Relaxed structures from a DFT study of these cases:
- a single Mo adatom on bare ZrN(100)
- a 2-atom Mo cluster on bare ZrN(100)
- a 3-atom Mo cluster on bare ZrN(100)
- a 4-atom Mo cluster on bare ZrN(100)
- a 5-atom Mo cluster on bare ZrN(100)
- a 6-atom Mo cluster on bare ZrN(100)

They can include metastable forms and reference structures, such as a clean host or a free molecule. Learned potentials proposed many of the starting structures, and made any amorphous part.

A slab (Mo3N52Zr52, net moment 1.2 μB), relaxed in r2SCAN+rVV10 with the first 52 atoms held:
107
Lattice="11.6696 0 0 0 11.6696 0 0 0 25.4" pbc="T T F"
N 0 0 2
Zr 2.244 0.449 2
N 4.488 0.898 2
Zr 6.732 1.346 2
N 8.977 1.795 2
Zr 11.221 2.244 2
N 1.795 2.693 2
Zr 4.04 3.142 2
N 6.284 3.591 2
Zr 8.528 4.04 2
N 10.772 4.488 2
Zr 1.346 4.937 2
N 3.591 5.386 2
Zr 5.835 5.835 2
N 8.079 6.284 2
Zr 10.323 6.732 2
N 0.898 7.181 2
Zr 3.142 7.63 2
N 5.386 8.079 2
Zr 7.63 8.528 2
N 9.874 8.977 2
Zr 0.449 9.425 2
N 2.693 9.874 2
Zr 4.937 10.323 2
N 7.181 10.772 2
Zr 9.425 11.221 2
Zr 0 0 4.289
N 2.244 0.449 4.289
Zr 4.488 0.898 4.289
N 6.732 1.346 4.289
Zr 8.977 1.795 4.289
N 11.221 2.244 4.289
Zr 1.795 2.693 4.289
N 4.04 3.142 4.289
Zr 6.284 3.591 4.289
N 8.528 4.04 4.289
Zr 10.772 4.488 4.289
N 1.346 4.937 4.289
Zr 3.591 5.386 4.289
N 5.835 5.835 4.289
Zr 8.079 6.284 4.289
N 10.323 6.732 4.289
Zr 0.898 7.181 4.289
N 3.142 7.63 4.289
Zr 5.386 8.079 4.289
N 7.63 8.528 4.289
Zr 9.874 8.977 4.289
N 0.449 9.425 4.289
Zr 2.693 9.874 4.289
N 4.937 10.323 4.289
Zr 7.181 10.772 4.289
N 9.425 11.221 4.289
Zr 11.224 2.227 6.525
Zr 2.254 0.462 6.572
N 4.494 0.911 6.607
Zr 6.731 1.362 6.573
N 8.978 1.791 6.646
N 1.797 2.697 6.644
Zr 4.045 3.151 6.583
Zr 8.516 4.05 6.626
N 10.771 4.479 6.554
Zr 1.349 4.949 6.625
Zr 5.83 5.834 6.571
N 8.07 6.285 6.636
Zr 10.322 6.737 6.607
N 0.898 7.18 6.637
Zr 3.128 7.631 6.56
N 5.381 8.087 6.619
Zr 7.646 8.525 6.569
N 9.876 8.973 6.643
Zr 0.44 9.407 6.566
N 2.692 9.88 6.608
Zr 4.942 10.342 6.57
N 7.18 10.777 6.61
Zr 9.421 11.207 6.584
N 0.005 11.658 6.614
N 6.281 3.602 6.66
N 3.589 5.397 6.658
Zr 4.496 0.905 8.78
N 11.243 2.151 8.78
N 8.534 4.058 8.821
Zr 10.804 4.306 8.8
N 1.327 4.951 8.82
N 10.319 6.733 8.761
Zr 5.362 8.121 8.772
Zr 2.708 9.914 8.77
Zr 7.17 10.784 8.78
Zr 0.009 11.667 8.775
N 2.249 0.454 8.932
N 6.722 1.352 8.902
Zr 8.978 1.747 8.858
Zr 1.814 2.66 8.856
N 4.051 3.153 8.916
Zr 6.26 3.591 8.872
Zr 3.606 5.41 8.866
N 5.792 5.877 8.878
Zr 7.988 6.321 8.921
Zr 0.964 7.244 8.923
N 3.158 7.689 8.86
N 7.608 8.549 8.883
Zr 9.86 9.024 8.857
N 0.467 9.439 8.877
N 4.939 10.345 8.922
N 9.427 11.215 8.95
Mo 8.958 4.404 10.791
Mo 0.797 5.111 10.788
Mo 10.407 6.279 10.751

A slab (Mo3N52Zr52, net moment 0.6 μB), relaxed in RPBE with the first 52 atoms held:
107
Lattice="11.6696 0 0 0 11.6696 0 0 0 25.4" pbc="T T F"
N 0 0 2
Zr 2.244 0.449 2
N 4.488 0.898 2
Zr 6.732 1.346 2
N 8.977 1.795 2
Zr 11.221 2.244 2
N 1.795 2.693 2
Zr 4.04 3.142 2
N 6.284 3.591 2
Zr 8.528 4.04 2
N 10.772 4.488 2
Zr 1.346 4.937 2
N 3.591 5.386 2
Zr 5.835 5.835 2
N 8.079 6.284 2
Zr 10.323 6.732 2
N 0.898 7.181 2
Zr 3.142 7.63 2
N 5.386 8.079 2
Zr 7.63 8.528 2
N 9.874 8.977 2
Zr 0.449 9.425 2
N 2.693 9.874 2
Zr 4.937 10.323 2
N 7.181 10.772 2
Zr 9.425 11.221 2
Zr 0 0 4.289
N 2.244 0.449 4.289
Zr 4.488 0.898 4.289
N 6.732 1.346 4.289
Zr 8.977 1.795 4.289
N 11.221 2.244 4.289
Zr 1.795 2.693 4.289
N 4.04 3.142 4.289
Zr 6.284 3.591 4.289
N 8.528 4.04 4.289
Zr 10.772 4.488 4.289
N 1.346 4.937 4.289
Zr 3.591 5.386 4.289
N 5.835 5.835 4.289
Zr 8.079 6.284 4.289
N 10.323 6.732 4.289
Zr 0.898 7.181 4.289
N 3.142 7.63 4.289
Zr 5.386 8.079 4.289
N 7.63 8.528 4.289
Zr 9.874 8.977 4.289
N 0.449 9.425 4.289
Zr 2.693 9.874 4.289
N 4.937 10.323 4.289
Zr 7.181 10.772 4.289
N 9.425 11.221 4.289
Zr 2.239 0.449 6.611
Zr 11.208 2.247 6.6
N 1.79 2.7 6.641
Zr 4.052 3.138 6.608
Zr 8.52 4.023 6.606
N 10.772 4.495 6.633
Zr 1.352 4.953 6.605
N 3.589 5.39 6.634
Zr 5.831 5.82 6.628
N 8.083 6.275 6.635
Zr 10.331 6.744 6.608
N 0.903 7.194 6.633
Zr 3.141 7.645 6.612
Zr 7.632 8.514 6.565
Zr 0.455 9.435 6.623
N 7.18 10.764 6.59
N 11.667 0.011 6.683
N 4.482 0.9 6.673
Zr 6.732 1.349 6.655
N 8.976 1.794 6.674
N 6.285 3.584 6.66
N 5.387 8.076 6.669
N 9.876 8.982 6.667
N 2.692 9.884 6.684
Zr 4.927 10.335 6.672
Zr 9.427 11.232 6.671
N 6.728 1.346 8.842
Zr 1.771 2.737 8.823
Zr 10.786 4.53 8.823
Zr 3.577 5.398 8.833
Zr 8.089 6.281 8.825
Zr 0.906 7.187 8.834
Zr 0.021 0.022 8.913
N 11.238 2.3 8.945
Zr 6.268 3.652 8.895
Zr 5.383 8.022 8.905
N 7.651 8.439 8.866
Zr 9.9 8.936 8.9
Zr 2.663 9.868 8.92
N 4.942 10.342 8.909
Zr 7.214 10.595 8.858
N 9.409 11.233 8.91
N 2.202 0.489 8.965
Zr 4.392 0.942 8.979
Zr 9.045 1.866 8.981
N 4.018 3.165 8.97
N 8.545 4.054 8.965
N 1.347 4.959 8.996
N 5.834 5.832 9.038
N 10.329 6.736 9.013
N 3.13 7.634 8.987
N 0.458 9.434 9.005
Mo 6.813 0.915 10.843
Mo 5.373 10.688 10.888
Mo 8.873 11.395 10.889

A slab (Mo3N52Zr52, net moment 0.1 μB), relaxed in PBEsol with the first 52 atoms held:
107
Lattice="11.6696 0 0 0 11.6696 0 0 0 25.4" pbc="T T F"
N 0 0 2
Zr 2.244 0.449 2
N 4.488 0.898 2
Zr 6.732 1.346 2
N 8.977 1.795 2
Zr 11.221 2.244 2
N 1.795 2.693 2
Zr 4.04 3.142 2
N 6.284 3.591 2
Zr 8.528 4.04 2
N 10.772 4.488 2
Zr 1.346 4.937 2
N 3.591 5.386 2
Zr 5.835 5.835 2
N 8.079 6.284 2
Zr 10.323 6.732 2
N 0.898 7.181 2
Zr 3.142 7.63 2
N 5.386 8.079 2
Zr 7.63 8.528 2
N 9.874 8.977 2
Zr 0.449 9.425 2
N 2.693 9.874 2
Zr 4.937 10.323 2
N 7.181 10.772 2
Zr 9.425 11.221 2
Zr 0 0 4.289
N 2.244 0.449 4.289
Zr 4.488 0.898 4.289
N 6.732 1.346 4.289
Zr 8.977 1.795 4.289
N 11.221 2.244 4.289
Zr 1.795 2.693 4.289
N 4.04 3.142 4.289
Zr 6.284 3.591 4.289
N 8.528 4.04 4.289
Zr 10.772 4.488 4.289
N 1.346 4.937 4.289
Zr 3.591 5.386 4.289
N 5.835 5.835 4.289
Zr 8.079 6.284 4.289
N 10.323 6.732 4.289
Zr 0.898 7.181 4.289
N 3.142 7.63 4.289
Zr 5.386 8.079 4.289
N 7.63 8.528 4.289
Zr 9.874 8.977 4.289
N 0.449 9.425 4.289
Zr 2.693 9.874 4.289
N 4.937 10.323 4.289
Zr 7.181 10.772 4.289
N 9.425 11.221 4.289
Zr 11.207 2.246 6.542
Zr 4.054 3.138 6.548
Zr 8.52 4.021 6.547
Zr 1.352 4.953 6.544
Zr 10.33 6.744 6.547
Zr 7.633 8.514 6.512
N 7.18 10.762 6.525
N -0.001 0.012 6.617
Zr 2.24 0.449 6.552
N 4.479 0.901 6.607
Zr 6.732 1.35 6.587
N 8.979 1.795 6.608
N 1.79 2.701 6.585
N 6.285 3.587 6.598
N 10.773 4.496 6.578
N 3.589 5.391 6.579
Zr 5.832 5.82 6.563
N 8.084 6.273 6.578
N 0.903 7.193 6.578
Zr 3.142 7.647 6.551
N 5.386 8.074 6.606
N 9.877 8.979 6.604
Zr 0.453 9.436 6.561
N 2.689 9.885 6.619
Zr 4.925 10.336 6.606
Zr 9.428 11.234 6.606
N 6.727 1.351 8.739
Zr 1.77 2.735 8.724
Zr 10.786 4.528 8.724
Zr 3.578 5.399 8.73
Zr 8.088 6.284 8.724
Zr 0.907 7.19 8.731
Zr 7.217 10.579 8.738
Zr 0.021 0.022 8.799
N 11.239 2.304 8.838
Zr 6.267 3.654 8.781
Zr 5.385 8.022 8.791
N 7.653 8.433 8.776
Zr 9.898 8.935 8.788
Zr 2.663 9.872 8.805
N 4.946 10.348 8.808
N 9.403 11.236 8.811
N 2.199 0.491 8.852
Zr 4.388 0.946 8.861
Zr 9.047 1.869 8.861
N 4.016 3.169 8.855
N 8.546 4.056 8.851
N 1.347 4.961 8.873
N 5.833 5.833 8.907
N 10.332 6.735 8.884
N 3.13 7.635 8.87
N 0.461 9.434 8.883
Mo 6.814 0.911 10.681
Mo 5.385 10.702 10.729
Mo 8.858 11.401 10.731

A slab (Mo4N52Zr52), relaxed in r2SCAN+rVV10 with the first 52 atoms held:
108
Lattice="11.6696 0 0 0 11.6696 0 0 0 25.4" pbc="T T F"
N 0 0 2
Zr 2.244 0.449 2
N 4.488 0.898 2
Zr 6.732 1.346 2
N 8.977 1.795 2
Zr 11.221 2.244 2
N 1.795 2.693 2
Zr 4.04 3.142 2
N 6.284 3.591 2
Zr 8.528 4.04 2
N 10.772 4.488 2
Zr 1.346 4.937 2
N 3.591 5.386 2
Zr 5.835 5.835 2
N 8.079 6.284 2
Zr 10.323 6.732 2
N 0.898 7.181 2
Zr 3.142 7.63 2
N 5.386 8.079 2
Zr 7.63 8.528 2
N 9.874 8.977 2
Zr 0.449 9.425 2
N 2.693 9.874 2
Zr 4.937 10.323 2
N 7.181 10.772 2
Zr 9.425 11.221 2
Zr 0 0 4.289
N 2.244 0.449 4.289
Zr 4.488 0.898 4.289
N 6.732 1.346 4.289
Zr 8.977 1.795 4.289
N 11.221 2.244 4.289
Zr 1.795 2.693 4.289
N 4.04 3.142 4.289
Zr 6.284 3.591 4.289
N 8.528 4.04 4.289
Zr 10.772 4.488 4.289
N 1.346 4.937 4.289
Zr 3.591 5.386 4.289
N 5.835 5.835 4.289
Zr 8.079 6.284 4.289
N 10.323 6.732 4.289
Zr 0.898 7.181 4.289
N 3.142 7.63 4.289
Zr 5.386 8.079 4.289
N 7.63 8.528 4.289
Zr 9.874 8.977 4.289
N 0.449 9.425 4.289
Zr 2.693 9.874 4.289
N 4.937 10.323 4.289
Zr 7.181 10.772 4.289
N 9.425 11.221 4.289
N 0.005 0 6.607
Zr 2.264 0.443 6.574
N 4.503 0.905 6.649
Zr 6.737 1.35 6.642
N 8.984 1.788 6.615
Zr 11.213 2.249 6.56
N 1.795 2.693 6.614
Zr 4.047 3.137 6.56
N 6.276 3.598 6.615
Zr 8.523 4.036 6.641
N 10.758 4.481 6.649
Zr 1.326 4.943 6.574
N 3.586 5.386 6.607
Zr 5.841 5.838 6.564
Zr 10.317 6.718 6.577
N 0.887 7.176 6.604
Zr 3.131 7.642 6.572
N 5.384 8.084 6.615
Zr 7.63 8.528 6.585
N 9.877 8.972 6.615
Zr 0.459 9.414 6.571
N 2.704 9.879 6.604
Zr 4.944 10.338 6.577
Zr 9.419 11.217 6.564
N 8.075 6.278 6.651
N 7.185 10.777 6.651
N 6.732 1.344 8.815
N 11.273 2.204 8.838
Zr 1.795 2.693 8.772
N 3.988 3.182 8.838
N 8.528 4.042 8.815
Zr 3.544 5.415 8.764
N 5.773 5.876 8.842
Zr 0.894 7.189 8.773
Zr 5.366 8.083 8.776
Zr 9.894 8.973 8.776
Zr 2.697 9.867 8.773
N 9.487 11.18 8.842
Zr 0.047 11.64 8.764
N 2.257 0.45 8.923
Zr 4.454 0.896 8.862
Zr 9.091 1.712 8.881
Zr 6.17 3.674 8.881
Zr 10.806 4.49 8.862
N 1.333 4.936 8.923
Zr 8.064 6.327 8.866
N 10.326 6.728 8.891
N 3.134 7.645 8.913
N 7.63 8.528 8.937
N 0.457 9.411 8.913
N 4.934 10.327 8.891
Zr 7.196 10.729 8.867
Mo 6.992 1.737 10.837
Mo 8.269 3.648 10.837
Mo 8.484 2.118 12.993
Mo 6.782 3.263 12.997

A slab (Mo4N52Zr52, net moment 3.8 μB), relaxed in r2SCAN+rVV10 with the first 52 atoms held:
108
Lattice="11.6696 0 0 0 11.6696 0 0 0 25.4" pbc="T T F"
N 0 0 2
Zr 2.244 0.449 2
N 4.488 0.898 2
Zr 6.732 1.346 2
N 8.977 1.795 2
Zr 11.221 2.244 2
N 1.795 2.693 2
Zr 4.04 3.142 2
N 6.284 3.591 2
Zr 8.528 4.04 2
N 10.772 4.488 2
Zr 1.346 4.937 2
N 3.591 5.386 2
Zr 5.835 5.835 2
N 8.079 6.284 2
Zr 10.323 6.732 2
N 0.898 7.181 2
Zr 3.142 7.63 2
N 5.386 8.079 2
Zr 7.63 8.528 2
N 9.874 8.977 2
Zr 0.449 9.425 2
N 2.693 9.874 2
Zr 4.937 10.323 2
N 7.181 10.772 2
Zr 9.425 11.221 2
Zr 0 0 4.289
N 2.244 0.449 4.289
Zr 4.488 0.898 4.289
N 6.732 1.346 4.289
Zr 8.977 1.795 4.289
N 11.221 2.244 4.289
Zr 1.795 2.693 4.289
N 4.04 3.142 4.289
Zr 6.284 3.591 4.289
N 8.528 4.04 4.289
Zr 10.772 4.488 4.289
N 1.346 4.937 4.289
Zr 3.591 5.386 4.289
N 5.835 5.835 4.289
Zr 8.079 6.284 4.289
N 10.323 6.732 4.289
Zr 0.898 7.181 4.289
N 3.142 7.63 4.289
Zr 5.386 8.079 4.289
N 7.63 8.528 4.289
Zr 9.874 8.977 4.289
N 0.449 9.425 4.289
Zr 2.693 9.874 4.289
N 4.937 10.323 4.289
Zr 7.181 10.772 4.289
N 9.425 11.221 4.289
N 6.284 3.591 6.486
N 0.003 0.001 6.613
Zr 2.252 0.456 6.57
N 4.49 0.893 6.646
Zr 6.737 1.323 6.581
N 8.982 1.796 6.646
Zr 11.227 2.251 6.584
N 1.792 2.692 6.648
Zr 4.017 3.138 6.588
Zr 8.55 4.043 6.588
N 10.775 4.49 6.648
Zr 1.341 4.931 6.584
N 3.586 5.385 6.646
Zr 5.831 5.858 6.582
N 8.078 6.288 6.646
Zr 10.315 6.725 6.57
N 0.895 7.18 6.613
Zr 3.146 7.622 6.565
N 5.383 8.084 6.644
Zr 7.626 8.534 6.577
N 9.874 8.98 6.613
Zr 0.449 9.425 6.566
N 2.694 9.871 6.613
Zr 4.941 10.317 6.577
N 7.184 10.767 6.644
Zr 9.421 11.229 6.565
Zr 6.284 3.591 8.686
N 6.737 1.343 8.773
N 4.038 3.139 8.82
N 8.529 4.043 8.819
N 5.83 5.839 8.773
Zr 0.873 7.199 8.781
Zr 9.894 8.998 8.779
Zr 2.673 9.853 8.779
Zr 0.024 11.652 8.781
N 2.242 0.429 8.904
Zr 4.445 0.824 8.908
Zr 9.051 1.752 8.909
N 11.237 2.231 8.921
Zr 1.764 2.679 8.854
Zr 10.803 4.503 8.854
N 1.33 4.951 8.921
Zr 3.517 5.43 8.908
Zr 8.123 6.357 8.908
N 10.325 6.753 8.904
N 3.118 7.634 8.888
Zr 5.371 8.113 8.855
N 7.645 8.545 8.907
N 0.449 9.425 8.921
N 4.922 10.305 8.907
Zr 7.196 10.739 8.856
N 9.449 11.217 8.888
Mo 6.645 1.806 10.759
Mo 4.651 3.261 10.814
Mo 7.917 3.921 10.813
Mo 5.922 5.375 10.759

A slab (Mo4N52Zr52, net moment 2.9 μB), relaxed in r2SCAN+rVV10 with the first 52 atoms held:
108
Lattice="11.6696 0 0 0 11.6696 0 0 0 25.4" pbc="T T F"
N 0 0 2
Zr 2.244 0.449 2
N 4.488 0.898 2
Zr 6.732 1.346 2
N 8.977 1.795 2
Zr 11.221 2.244 2
N 1.795 2.693 2
Zr 4.04 3.142 2
N 6.284 3.591 2
Zr 8.528 4.04 2
N 10.772 4.488 2
Zr 1.346 4.937 2
N 3.591 5.386 2
Zr 5.835 5.835 2
N 8.079 6.284 2
Zr 10.323 6.732 2
N 0.898 7.181 2
Zr 3.142 7.63 2
N 5.386 8.079 2
Zr 7.63 8.528 2
N 9.874 8.977 2
Zr 0.449 9.425 2
N 2.693 9.874 2
Zr 4.937 10.323 2
N 7.181 10.772 2
Zr 9.425 11.221 2
Zr 0 0 4.289
N 2.244 0.449 4.289
Zr 4.488 0.898 4.289
N 6.732 1.346 4.289
Zr 8.977 1.795 4.289
N 11.221 2.244 4.289
Zr 1.795 2.693 4.289
N 4.04 3.142 4.289
Zr 6.284 3.591 4.289
N 8.528 4.04 4.289
Zr 10.772 4.488 4.289
N 1.346 4.937 4.289
Zr 3.591 5.386 4.289
N 5.835 5.835 4.289
Zr 8.079 6.284 4.289
N 10.323 6.732 4.289
Zr 0.898 7.181 4.289
N 3.142 7.63 4.289
Zr 5.386 8.079 4.289
N 7.63 8.528 4.289
Zr 9.874 8.977 4.289
N 0.449 9.425 4.289
Zr 2.693 9.874 4.289
N 4.937 10.323 4.289
Zr 7.181 10.772 4.289
N 9.425 11.221 4.289
Zr 2.226 0.467 6.567
N 4.488 0.901 6.622
Zr 6.75 1.346 6.571
Zr 11.231 2.259 6.618
N 1.801 2.688 6.646
Zr 4.014 3.146 6.567
N 6.284 3.591 6.626
Zr 8.553 4.035 6.567
N 10.767 4.493 6.646
Zr 1.336 4.922 6.618
Zr 5.818 5.836 6.572
N 8.08 6.281 6.622
Zr 10.341 6.714 6.567
Zr 3.129 7.608 6.569
N 5.373 8.075 6.601
Zr 7.624 8.533 6.574
N 9.873 8.975 6.623
Zr 0.449 9.425 6.575
N 2.695 9.875 6.623
Zr 4.944 10.318 6.574
N 7.194 10.776 6.601
Zr 9.438 11.242 6.569
N 0.004 0 6.665
N 8.982 1.802 6.661
N 3.586 5.38 6.661
N 0.893 7.181 6.665
N 11.205 2.219 8.74
N 1.362 4.962 8.74
N 2.294 0.41 8.825
Zr 4.515 0.877 8.777
N 4.093 3.111 8.825
Zr 6.284 3.591 8.783
N 8.475 4.071 8.825
Zr 8.053 6.305 8.777
N 10.273 6.771 8.825
Zr 5.396 8.093 8.772
Zr 9.845 8.979 8.78
Zr 2.722 9.872 8.78
Zr 7.172 10.758 8.772
N 6.741 1.355 8.924
Zr 8.956 1.791 8.909
Zr 3.611 5.39 8.91
N 5.826 5.826 8.924
Zr 0.887 7.202 8.914
N 3.153 7.65 8.852
N 7.635 8.534 8.93
N 0.449 9.425 8.927
N 4.932 10.317 8.93
N 9.415 11.201 8.852
Zr 0.011 11.649 8.914
Zr 1.826 2.673 9.009
Zr 10.741 4.509 9.008
Mo 11.274 2.322 10.83
Mo 1.294 4.861 10.83
Mo 1.395 2.956 12.333
Mo 11.173 4.225 12.335

A slab (Mo4N52Zr52, net moment 2 μB), relaxed in r2SCAN+rVV10 with the first 52 atoms held:
108
Lattice="11.6696 0 0 0 11.6696 0 0 0 25.4" pbc="T T F"
N 0 0 2
Zr 2.244 0.449 2
N 4.488 0.898 2
Zr 6.732 1.346 2
N 8.977 1.795 2
Zr 11.221 2.244 2
N 1.795 2.693 2
Zr 4.04 3.142 2
N 6.284 3.591 2
Zr 8.528 4.04 2
N 10.772 4.488 2
Zr 1.346 4.937 2
N 3.591 5.386 2
Zr 5.835 5.835 2
N 8.079 6.284 2
Zr 10.323 6.732 2
N 0.898 7.181 2
Zr 3.142 7.63 2
N 5.386 8.079 2
Zr 7.63 8.528 2
N 9.874 8.977 2
Zr 0.449 9.425 2
N 2.693 9.874 2
Zr 4.937 10.323 2
N 7.181 10.772 2
Zr 9.425 11.221 2
Zr 0 0 4.289
N 2.244 0.449 4.289
Zr 4.488 0.898 4.289
N 6.732 1.346 4.289
Zr 8.977 1.795 4.289
N 11.221 2.244 4.289
Zr 1.795 2.693 4.289
N 4.04 3.142 4.289
Zr 6.284 3.591 4.289
N 8.528 4.04 4.289
Zr 10.772 4.488 4.289
N 1.346 4.937 4.289
Zr 3.591 5.386 4.289
N 5.835 5.835 4.289
Zr 8.079 6.284 4.289
N 10.323 6.732 4.289
Zr 0.898 7.181 4.289
N 3.142 7.63 4.289
Zr 5.386 8.079 4.289
N 7.63 8.528 4.289
Zr 9.874 8.977 4.289
N 0.449 9.425 4.289
Zr 2.693 9.874 4.289
N 4.937 10.323 4.289
Zr 7.181 10.772 4.289
N 9.425 11.221 4.289
Zr 8.529 4.044 6.536
Zr 2.248 0.461 6.562
N 4.484 0.901 6.636
Zr 6.717 1.351 6.618
Zr 11.231 2.24 6.579
N 1.796 2.693 6.635
Zr 4.029 3.149 6.617
N 6.29 3.591 6.562
N 10.775 4.491 6.622
Zr 1.364 4.933 6.57
Zr 5.828 5.836 6.592
N 8.072 6.285 6.644
Zr 10.317 6.74 6.576
N 0.901 7.175 6.606
Zr 3.146 7.614 6.57
Zr 7.625 8.532 6.574
N 9.865 8.98 6.604
Zr 0.44 9.42 6.576
N 2.69 9.87 6.617
Zr 4.939 10.328 6.579
Zr 9.416 11.218 6.577
N 11.668 11.665 6.609
N 8.973 1.798 6.654
N 3.595 5.388 6.663
N 5.383 8.079 6.657
N 7.175 10.778 6.651
Zr 9.008 1.799 8.846
N 3.996 3.16 8.778
Zr 6.357 3.631 8.844
N 8.593 4.057 8.771
Zr 10.769 4.5 8.781
N 5.838 5.88 8.817
Zr 0.875 7.192 8.776
Zr 9.88 8.982 8.781
Zr 2.665 9.85 8.779
Zr 7.188 10.76 8.827
Zr 11.658 11.647 8.779
N 2.212 0.404 8.855
Zr 4.432 0.829 8.899
N 6.736 1.329 8.895
N 11.206 2.242 8.938
Zr 1.739 2.661 8.861
N 1.34 4.944 8.877
Zr 3.565 5.417 8.927
Zr 8.113 6.315 8.863
N 10.325 6.732 8.933
N 3.125 7.621 8.892
Zr 5.385 8.094 8.852
N 7.632 8.544 8.893
N 0.439 9.423 8.929
N 4.916 10.3 8.919
N 9.415 11.221 8.913
Mo 4.194 3.045 10.851
Mo 6.266 2.19 11.022
Mo 5.931 5.104 11.087
Mo 5.59 3.913 12.87

A slab (Mo4N52Zr52, net moment 2.8 μB), relaxed in RPBE with the first 52 atoms held:
108
Lattice="11.6696 0 0 0 11.6696 0 0 0 25.4" pbc="T T F"
N 0 0 2
Zr 2.244 0.449 2
N 4.488 0.898 2
Zr 6.732 1.346 2
N 8.977 1.795 2
Zr 11.221 2.244 2
N 1.795 2.693 2
Zr 4.04 3.142 2
N 6.284 3.591 2
Zr 8.528 4.04 2
N 10.772 4.488 2
Zr 1.346 4.937 2
N 3.591 5.386 2
Zr 5.835 5.835 2
N 8.079 6.284 2
Zr 10.323 6.732 2
N 0.898 7.181 2
Zr 3.142 7.63 2
N 5.386 8.079 2
Zr 7.63 8.528 2
N 9.874 8.977 2
Zr 0.449 9.425 2
N 2.693 9.874 2
Zr 4.937 10.323 2
N 7.181 10.772 2
Zr 9.425 11.221 2
Zr 0 0 4.289
N 2.244 0.449 4.289
Zr 4.488 0.898 4.289
N 6.732 1.346 4.289
Zr 8.977 1.795 4.289
N 11.221 2.244 4.289
Zr 1.795 2.693 4.289
N 4.04 3.142 4.289
Zr 6.284 3.591 4.289
N 8.528 4.04 4.289
Zr 10.772 4.488 4.289
N 1.346 4.937 4.289
Zr 3.591 5.386 4.289
N 5.835 5.835 4.289
Zr 8.079 6.284 4.289
N 10.323 6.732 4.289
Zr 0.898 7.181 4.289
N 3.142 7.63 4.289
Zr 5.386 8.079 4.289
N 7.63 8.528 4.289
Zr 9.874 8.977 4.289
N 0.449 9.425 4.289
Zr 2.693 9.874 4.289
N 4.937 10.323 4.289
Zr 7.181 10.772 4.289
N 9.425 11.221 4.289
N 6.284 3.591 6.522
N 0.005 0.001 6.637
Zr 2.251 0.454 6.609
Zr 6.736 1.325 6.628
Zr 11.226 2.248 6.623
Zr 4.017 3.139 6.634
Zr 8.55 4.043 6.633
Zr 1.341 4.934 6.623
Zr 5.831 5.856 6.628
Zr 10.316 6.728 6.609
N 0.893 7.181 6.637
Zr 3.143 7.622 6.604
Zr 7.63 8.533 6.618
N 9.875 8.98 6.635
Zr 0.449 9.425 6.603
N 2.692 9.871 6.635
Zr 4.937 10.318 6.618
Zr 9.424 11.228 6.604
N 4.489 0.894 6.677
N 8.981 1.796 6.677
N 1.791 2.691 6.669
N 10.777 4.49 6.669
N 3.587 5.385 6.677
N 8.078 6.287 6.677
N 5.383 8.084 6.663
N 7.184 10.767 6.663
Zr 6.284 3.591 8.742
Zr 0.875 7.199 8.832
Zr 9.894 8.997 8.83
Zr 2.674 9.854 8.83
Zr 0.022 11.651 8.832
N 6.736 1.34 8.861
Zr 1.759 2.677 8.901
N 4.039 3.14 8.892
N 8.528 4.042 8.891
Zr 10.808 4.505 8.9
N 5.831 5.841 8.861
Zr 5.369 8.12 8.89
Zr 7.198 10.732 8.89
N 2.236 0.428 8.985
Zr 4.442 0.82 8.962
Zr 9.053 1.747 8.963
N 11.238 2.23 9.002
N 1.329 4.952 9.002
Zr 3.514 5.434 8.964
Zr 8.126 6.361 8.962
N 10.331 6.754 8.986
N 3.119 7.64 8.976
N 7.644 8.545 8.993
N 0.449 9.425 8.995
N 4.923 10.306 8.993
N 9.448 11.211 8.976
Mo 6.641 1.825 10.86
Mo 4.613 3.254 10.896
Mo 7.955 3.927 10.896
Mo 5.926 5.356 10.86
